Relaxed structures from a DFT study of the midpoint of the slip by 1/6[11-2] on (111) in a random fcc Cu0.5Pt0.5 alloy

They can include metastable forms and reference structures, such as a clean host or a free molecule. Learned potentials proposed many of the starting structures, and made any amorphous part.

The alloy (36 Cu and 36 Pt atoms), relaxed in r2SCAN with the slip held at 50% of its length:
72
Lattice="8.0295 -4.6358 0 0 9.2716 0 0.6691 0.3863 13.187" pbc="T T T"
Cu 1.35 0.747 1.046
Cu 3.97 0.748 1.109
Pt 6.658 0.765 1.108
Pt 0.058 3.022 1.093
Cu 2.67 3.062 1.091
Cu 5.3 3.082 1.079
Pt 8.006 3.121 1.117
Cu 4.002 5.412 1.086
Pt 6.636 5.359 1.137
Cu 2.677 7.77 1.117
Pt 5.278 -1.545 1.164
Pt 1.392 5.431 1.155
Pt 2.631 1.558 3.196
Pt 4.016 3.941 3.193
Cu 8.011 -3.094 3.313
Cu 3.998 -0.768 3.276
Cu 8.052 1.543 3.327
Pt 5.352 1.558 3.292
Cu 6.708 3.865 3.291
Cu 2.7 6.206 3.274
Cu 5.355 6.183 3.285
Pt 1.351 8.456 3.262
Pt 6.669 -0.807 3.4
Pt 1.32 3.909 3.38
Pt 5.408 4.668 5.43
Pt 4.036 6.96 5.379
Cu 6.747 -2.301 5.501
Pt 2.675 0.008 5.455
Cu 5.407 0.001 5.504
Cu 8.059 -0.033 5.546
Pt 6.816 2.244 5.494
Pt 3.992 2.34 5.475
Cu 1.288 2.355 5.49
Cu 2.626 4.668 5.483
Pt 8.047 4.706 5.509
Cu 1.356 6.897 5.457
Pt 5.435 -1.514 7.624
Cu 8.024 -1.511 7.622
Cu 1.263 5.416 7.635
Pt 3.965 5.4 7.631
Cu 1.329 0.772 7.653
Cu 6.75 0.773 7.663
Pt 2.533 3.081 7.668
Pt 5.413 3.061 7.677
Cu 8.047 3.064 7.661
Cu 6.75 5.441 7.653
Pt 2.578 7.736 7.655
Pt 4.007 0.774 7.759
Pt 8.175 -3.078 9.791
Pt 6.747 -0.668 9.837
Cu 8.028 1.555 9.798
Pt 6.786 3.856 9.816
Pt 2.6 6.198 9.835
Cu 1.36 8.525 9.826
Cu 3.992 -0.742 9.87
Cu 2.699 1.497 9.919
Cu 5.375 1.53 9.897
Pt 3.98 3.786 9.864
Cu 1.322 3.875 9.861
Pt 5.397 6.2 9.873
Cu 0.674 5.01 12.031
Pt 4.665 -1.852 12.13
Pt 7.388 -1.95 12.095
Cu 0.709 0.397 12.08
Cu 3.32 0.392 12.11
Cu 6.006 0.389 12.12
Cu 1.997 2.658 12.063
Pt 7.317 2.654 12.076
Pt 3.319 4.963 12.14
Cu 6.022 4.985 12.123
Pt 1.987 7.396 12.089
Pt 4.605 2.597 12.176

The alloy (36 Cu and 36 Pt atoms), relaxed in r2SCAN with the slip held at 50% of its length:
72
Lattice="8.0323 -4.6375 0 0 9.2749 0 -0.6694 0.3865 13.1712" pbc="T T T"
Pt 7.378 3.499 1.125
Pt 6.01 -3.433 1.152
Pt 6.103 1.118 1.181
Cu 0.681 1.186 1.195
Cu 1.935 3.477 1.181
Pt 4.541 3.535 1.223
Cu 7.407 -1.215 1.269
Pt 4.65 -1.15 1.303
Cu 3.269 1.201 1.259
Cu 0.748 5.79 1.297
Cu 3.272 5.803 1.333
Pt 1.996 -1.121 1.393
Pt 7.444 -2.738 3.382
Cu 2.012 1.888 3.394
Pt 4.563 1.89 3.426
Pt 7.477 1.965 3.439
Pt 0.811 4.258 3.366
Cu 3.33 4.269 3.429
Pt 5.991 4.268 3.384
Cu 0.741 -0.393 3.488
Cu 3.308 -0.409 3.507
Pt 5.986 -0.413 3.459
Cu 2.072 6.58 3.499
Cu 4.62 6.584 3.451
Pt 7.437 -4.277 5.623
Cu 3.313 -1.901 5.591
Cu 2.053 0.37 5.57
Cu 4.614 0.368 5.61
Pt 7.368 0.396 5.642
Pt 0.786 2.681 5.634
Cu 3.325 2.708 5.587
Pt 4.597 5.033 5.584
Cu 2.025 5.056 5.602
Cu 0.735 7.357 5.6
Pt 5.928 -1.915 5.689
Pt 5.948 2.674 5.653
Pt 3.349 1.213 7.713
Cu 6.031 -3.481 7.827
Pt 2.04 -1.106 7.751
Cu 6.017 1.142 7.807
Cu 0.699 1.164 7.808
Cu 2.035 3.491 7.779
Cu 4.673 3.496 7.78
Pt 7.346 3.487 7.825
Pt 0.701 5.811 7.801
Pt 3.429 5.849 7.807
Pt 7.332 -1.173 7.852
Cu 4.685 -1.104 7.851
Cu 3.348 -0.399 9.945
Cu 2.01 1.891 9.927
Pt 4.716 1.867 9.906
Cu 4.728 -2.676 9.998
Pt 7.386 -2.734 10.019
Cu 0.678 -0.378 9.972
Cu 6.02 -0.413 9.98
Cu 7.362 1.915 10.014
Pt 0.657 4.229 10.047
Pt 3.359 4.239 9.963
Pt 6.048 4.25 10.017
Pt 2.024 6.611 10.038
Cu 7.331 -4.181 12.15
Cu 6.061 -1.954 12.128
Pt 4.671 0.318 12.085
Pt 1.923 0.427 12.141
Pt 3.286 2.728 12.148
Cu 5.986 2.691 12.096
Cu 4.733 4.981 12.143
Cu 0.643 2.694 12.195
Cu 2.017 5.019 12.242
Pt 3.41 7.22 12.217
Pt 0.586 7.382 12.224
Pt 7.373 0.342 12.285

The alloy (36 Cu and 36 Pt atoms), relaxed in r2SCAN with the slip held at 50% of its length:
72
Lattice="8.0323 -4.6375 0 0 9.2749 0 0 -0.7729 13.1826" pbc="T T T"
Pt 6.667 -3.819 1.091
Pt 6.736 0.752 1.142
Cu 1.35 0.854 1.134
Cu 0.029 3.054 1.126
Cu 2.641 3.11 1.077
Pt 5.327 -1.521 1.196
Cu 3.937 0.813 1.152
Pt 5.236 3.117 1.164
Cu 1.397 5.336 1.174
Cu 3.973 5.408 1.183
Pt 0.005 7.776 1.194
Pt 2.659 -1.553 1.304
Pt 1.461 3.115 3.29
Pt 6.669 -1.585 3.43
Pt 0.074 0.738 3.37
Cu 2.686 0.702 3.382
Pt 5.241 0.73 3.41
Cu 3.982 3.109 3.411
Pt 6.638 3.114 3.423
Cu 5.291 5.423 3.407
Pt 0.117 5.472 3.429
Cu 2.732 5.452 3.397
Cu 4.001 -1.605 3.499
Cu 1.43 7.722 3.522
Cu 2.686 3.905 5.546
Cu 2.739 -0.779 5.566
Cu 5.29 -0.8 5.6
Pt 1.462 1.532 5.605
Cu 3.996 1.55 5.576
Pt 0.001 3.868 5.613
Pt 5.259 3.871 5.584
Cu 1.405 6.201 5.589
Cu 3.973 6.203 5.557
Pt 0.078 8.485 5.634
Pt 6.595 -3.082 5.68
Pt 6.61 1.51 5.669
Pt 4.033 0.058 7.713
Cu 2.714 2.332 7.747
Pt 2.709 7.019 7.729
Cu 5.351 -2.273 7.836
Pt 7.998 -2.341 7.833
Cu 1.372 0.015 7.805
Cu 6.687 -0.025 7.806
Cu 5.346 2.34 7.792
Pt 8.011 2.333 7.832
Cu 6.693 4.63 7.836
Pt 1.365 4.65 7.757
Pt 4.09 4.687 7.782
Cu 4.026 -1.548 9.935
Cu 2.681 0.732 9.929
Pt 5.389 0.715 9.926
Cu 6.678 -1.581 9.965
Pt 0.011 0.742 10.031
Cu 8.028 0.756 9.988
Pt 1.345 3.052 9.988
Pt 4.035 3.089 9.958
Cu 5.391 5.435 9.983
Pt 2.69 5.457 9.98
Cu 1.346 7.744 9.968
Pt 6.716 3.085 10.053
Cu 6.691 -3.125 12.134
Pt 5.355 -0.809 12.108
Pt 2.602 -0.739 12.136
Cu 1.309 1.523 12.185
Cu 6.68 1.548 12.161
Pt 3.949 1.584 12.153
Pt 0.031 3.795 12.168
Cu 2.678 3.862 12.186
Cu 5.356 3.861 12.164
Cu 8.018 3.882 12.179
Pt 4.056 6.102 12.158
Pt 1.295 6.184 12.173

The alloy (36 Cu and 36 Pt atoms), relaxed in r2SCAN with the slip held at 50% of its length:
72
Lattice="8.0323 -4.6375 0 0 9.2749 0 0.6694 0.3865 13.1769" pbc="T T T"
Cu 8.076 -1.569 1.135
Cu 1.359 0.819 1.127
Cu 2.629 3.094 1.098
Pt 8.029 3.142 1.096
Cu 1.394 5.396 1.099
Pt 6.69 5.449 1.078
Pt 5.345 -1.558 1.192
Cu 3.949 0.8 1.186
Pt 6.696 0.768 1.174
Pt 5.226 3.133 1.18
Cu 3.961 5.396 1.197
Pt 2.667 7.731 1.226
Pt 1.482 3.89 3.207
Pt 8.11 -3.1 3.297
Cu 2.665 1.506 3.288
Pt 8.164 1.582 3.311
Pt 6.682 3.883 3.317
Cu 2.748 6.187 3.346
Cu 5.287 6.18 3.338
Cu 1.425 8.514 3.331
Cu 3.954 -0.827 3.369
Pt 6.648 -0.8 3.414
Cu 4.018 3.881 3.414
Pt 5.204 1.491 3.456
Cu 4.658 -1.903 5.52
Cu 3.426 0.409 5.5
Cu 3.344 5.078 5.54
Cu 2.052 7.357 5.5
Pt 0.752 0.343 5.583
Pt 2.129 2.698 5.571
Cu 4.667 2.742 5.639
Pt 7.277 2.666 5.632
Pt 0.646 5.012 5.588
Pt 5.922 5.029 5.571
Pt 7.289 -1.956 5.694
Cu 5.966 0.35 5.665
Pt 3.379 -1.1 7.669
Pt 4.683 1.217 7.734
Pt 2.033 5.814 7.725
Cu 7.371 -3.497 7.831
Cu 6.024 -1.117 7.836
Cu 7.358 1.143 7.799
Cu 2.038 1.175 7.769
Pt 0.638 3.458 7.823
Cu 3.369 3.495 7.751
Cu 6.022 3.496 7.788
Pt 4.767 5.846 7.772
Pt 0.654 8.134 7.798
Cu 2.022 -0.365 9.919
Cu 4.696 -0.397 9.922
Cu 3.345 1.906 9.926
Pt 6.055 1.87 9.923
Pt 3.365 6.615 9.945
Cu 6.065 -2.689 9.974
Cu 7.345 -0.425 9.96
Pt 0.683 1.906 10.013
Pt 2.009 4.227 9.983
Pt 4.704 4.244 9.954
Pt 7.389 4.239 10.03
Cu 0.658 6.546 9.959
Cu 7.367 -1.966 12.125
Cu 0.658 0.418 12.136
Pt 3.271 0.427 12.099
Pt 6.022 0.352 12.117
Cu 7.338 2.7 12.142
Pt 1.967 7.344 12.105
Pt 4.731 7.252 12.141
Cu 1.981 2.692 12.178
Pt 4.621 2.742 12.171
Pt 0.683 4.953 12.176
Cu 3.348 5.017 12.174
Cu 6.033 5.011 12.158

The alloy (36 Cu and 36 Pt atoms), relaxed in r2SCAN with the slip held at 50% of its length:
72
Lattice="8.0323 -4.6375 0 0 9.2749 0 -0.6694 0.3865 13.1713" pbc="T T T"
Pt 6.694 -3.82 1.087
Cu 1.362 0.814 1.137
Cu 3.944 0.802 1.148
Pt 6.7 0.764 1.125
Cu 0.053 3.057 1.13
Cu 2.633 3.1 1.107
Pt 5.236 3.149 1.148
Cu 1.384 5.384 1.122
Pt -0.004 7.779 1.129
Pt 5.333 -1.56 1.154
Cu 3.955 5.405 1.179
Pt 2.664 7.728 1.222
Pt 1.473 3.866 3.242
Cu 1.423 -0.778 3.347
Cu 3.982 -0.798 3.336
Pt 6.654 -0.822 3.327
Pt 0.09 1.523 3.31
Cu 2.693 1.517 3.284
Cu 4.004 3.902 3.339
Pt 6.64 3.903 3.349
Pt 0.111 6.199 3.332
Cu 2.736 6.192 3.337
Cu 5.279 6.186 3.338
Pt 5.237 1.497 3.351
Cu 3.953 -2.25 5.436
Cu 2.757 -0.024 5.393
Pt 0.116 -0.051 5.536
Cu 5.268 0 5.539
Cu 4.028 2.347 5.472
Pt -0.008 4.614 5.514
Cu 2.653 4.663 5.455
Cu 1.422 6.935 5.454
Pt 6.562 -2.298 5.576
Pt 1.489 2.274 5.568
Pt 6.633 2.29 5.566
Pt 5.221 4.689 5.589
Pt 3.34 1.223 7.648
Pt 3.466 5.791 7.641
Pt 2.045 -1.106 7.651
Cu 4.695 -1.135 7.727
Pt 0.676 5.828 7.739
Pt 7.339 -1.173 7.823
Cu 6.004 1.135 7.777
Cu 0.675 1.182 7.816
Cu 2.04 3.516 7.753
Cu 4.703 3.458 7.776
Pt 7.312 3.531 7.834
Cu 6.042 -3.461 7.86
Cu 4.715 -2.684 9.935
Cu 0.685 -0.372 9.927
Cu 3.364 -0.399 9.871
Cu 5.997 -0.429 9.935
Cu 2.016 1.899 9.899
Pt 4.699 1.869 9.886
Pt 3.374 4.256 9.931
Pt 2.048 6.611 9.899
Pt 7.373 -2.727 10.031
Cu 7.343 1.908 9.959
Pt 0.682 4.224 9.984
Pt 6.041 4.247 10.056
Cu 6.024 -1.97 12.117
Pt 1.935 0.427 12.085
Pt 4.683 0.351 12.073
Pt 3.275 2.747 12.146
Cu 6.002 2.698 12.13
Pt 0.632 7.338 12.097
Pt 3.385 7.258 12.106
Cu 7.357 -4.223 12.153
Pt 7.384 0.305 12.157
Cu 0.648 2.687 12.182
Cu 2.011 5.024 12.161
Cu 4.684 5.027 12.156

The alloy (36 Cu and 36 Pt atoms), relaxed in r2SCAN with the slip held at 50% of its length:
72
Lattice="8.0323 -4.6375 0 0 9.2749 0 0 -0.7729 13.178" pbc="T T T"
Pt 6.682 -3.822 1.037
Cu 1.352 0.815 1.098
Cu 3.944 0.807 1.135
Pt 6.719 0.761 1.115
Cu 0.054 3.058 1.091
Cu 2.625 3.092 1.067
Pt 5.231 3.139 1.106
Pt 8.031 3.145 1.105
Cu 1.391 5.392 1.106
Pt 5.339 -1.552 1.165
Pt 2.666 -1.543 1.244
Cu 3.954 5.399 1.179
Pt 0.081 1.524 3.249
Pt 1.475 3.879 3.21
Cu 5.281 -3.079 3.323
Pt 6.657 -0.809 3.333
Cu 2.687 1.505 3.27
Pt 5.231 1.499 3.329
Cu 3.995 3.884 3.296
Pt 6.646 3.889 3.286
Pt 0.123 6.209 3.336
Cu 1.427 -0.776 3.358
Cu 3.976 -0.808 3.374
Cu 2.743 6.194 3.366
Cu 3.971 -2.296 5.504
Pt 0.086 -0.027 5.485
Cu 2.734 -0.024 5.457
Cu 5.282 -0.021 5.501
Pt 1.45 2.295 5.483
Cu 3.993 2.335 5.462
Pt 6.634 2.29 5.545
Pt 0.007 4.631 5.523
Pt 5.259 4.649 5.467
Cu 2.688 4.676 5.459
Cu 1.411 6.978 5.497
Pt 6.578 -2.3 5.561
Pt 4.021 0.864 7.588
Cu 2.696 3.125 7.603
Cu 6.665 -3.883 7.675
Pt 7.983 -1.62 7.748
Pt 2.717 -1.508 7.695
Cu 1.393 0.794 7.658
Cu 6.704 0.772 7.683
Cu 5.373 3.1 7.654
Pt 8.025 3.16 7.729
Pt 1.349 5.414 7.668
Pt 4.092 5.409 7.718
Cu 5.35 -1.476 7.761
Pt 8.03 -3.867 9.887
Cu 4.039 -1.582 9.942
Cu 2.681 0.706 9.878
Pt 5.372 0.677 9.872
Cu 8.023 0.766 9.929
Pt 1.38 3.077 9.944
Pt 4.041 3.106 9.851
Cu 6.686 -1.57 9.957
Pt 6.703 3.062 10.011
Cu 5.395 5.43 9.963
Pt 2.681 5.474 9.957
Cu 1.338 7.761 9.958
Cu 6.709 -3.129 12.075
Pt 5.359 -0.803 12.092
Pt 2.607 -0.734 12.105
Cu 1.301 1.514 12.116
Cu 6.67 1.537 12.111
Pt 3.937 1.594 12.103
Pt 0.036 3.785 12.136
Cu 5.347 3.856 12.11
Cu 8.012 3.907 12.092
Pt 4.062 6.093 12.142
Pt 1.295 6.188 12.118
Cu 2.686 3.86 12.153

The alloy (36 Cu and 36 Pt atoms), relaxed in r2SCAN with the slip held at 50% of its length:
72
Lattice="8.0323 -4.6375 0 0 9.2749 0 0.6694 0.3865 13.1852" pbc="T T T"
Pt 6.696 5.453 1.035
Pt 5.323 -1.573 1.107
Cu 1.361 0.809 1.079
Cu 3.943 0.8 1.118
Pt 6.699 0.763 1.116
Cu 0.057 3.054 1.093
Cu 2.628 3.092 1.063
Pt 8.038 3.144 1.117
Pt 5.231 3.155 1.109
Cu 1.391 5.394 1.111
Cu 3.953 5.41 1.125
Pt 2.668 7.737 1.202
Pt 8.129 -3.119 3.25
Pt 1.472 3.877 3.209
Cu 3.979 -0.801 3.325
Pt 6.648 -0.819 3.306
Cu 2.689 1.512 3.262
Pt 5.224 1.505 3.323
Pt 8.146 1.567 3.329
Cu 3.992 3.894 3.285
Pt 6.652 3.888 3.286
Cu 2.739 6.196 3.324
Cu 5.284 6.192 3.289
Cu 1.433 8.496 3.342
Cu 2.732 -0.011 5.423
Pt 5.26 4.645 5.448
Cu 2.685 4.681 5.445
Cu 3.977 6.994 5.426
Pt 6.595 -2.316 5.538
Cu 5.285 -0.028 5.471
Pt 8.033 0.003 5.513
Pt 1.457 2.3 5.498
Cu 3.993 2.335 5.467
Pt 6.619 2.285 5.546
Pt 8.118 4.606 5.497
Cu 1.405 6.971 5.469
Pt 4.023 0.83 7.576
Cu 2.712 3.109 7.626
Pt 4.091 5.466 7.641
Pt 2.708 7.788 7.605
Pt 7.993 -1.573 7.712
Cu 5.354 -1.494 7.687
Cu 1.37 0.783 7.685
Cu 6.685 0.756 7.7
Cu 5.344 3.112 7.654
Pt 8.015 3.109 7.723
Pt 1.368 5.424 7.673
Cu 6.706 5.392 7.692
Cu 4.035 -0.76 9.789
Cu 6.658 -0.82 9.84
Cu 2.658 1.53 9.796
Pt 5.344 1.481 9.798
Pt 4.02 3.862 9.81
Cu 5.419 6.188 9.801
Pt 8.038 -3.132 9.914
Cu 8.038 1.538 9.912
Pt 1.321 3.829 9.878
Pt 6.711 3.835 9.936
Pt 2.758 6.239 9.898
Cu 1.37 8.526 9.865
Pt 4.681 7.246 12.009
Cu 7.367 -1.955 12.089
Cu 0.632 0.378 12.099
Pt 3.277 0.429 12.052
Pt 6.045 0.357 12.069
Cu 1.967 2.663 12.121
Cu 7.355 2.705 12.138
Pt 4.652 2.753 12.115
Cu 6.039 5.048 12.102
Pt 1.954 7.364 12.121
Pt 0.714 4.959 12.169
Cu 3.339 4.995 12.159
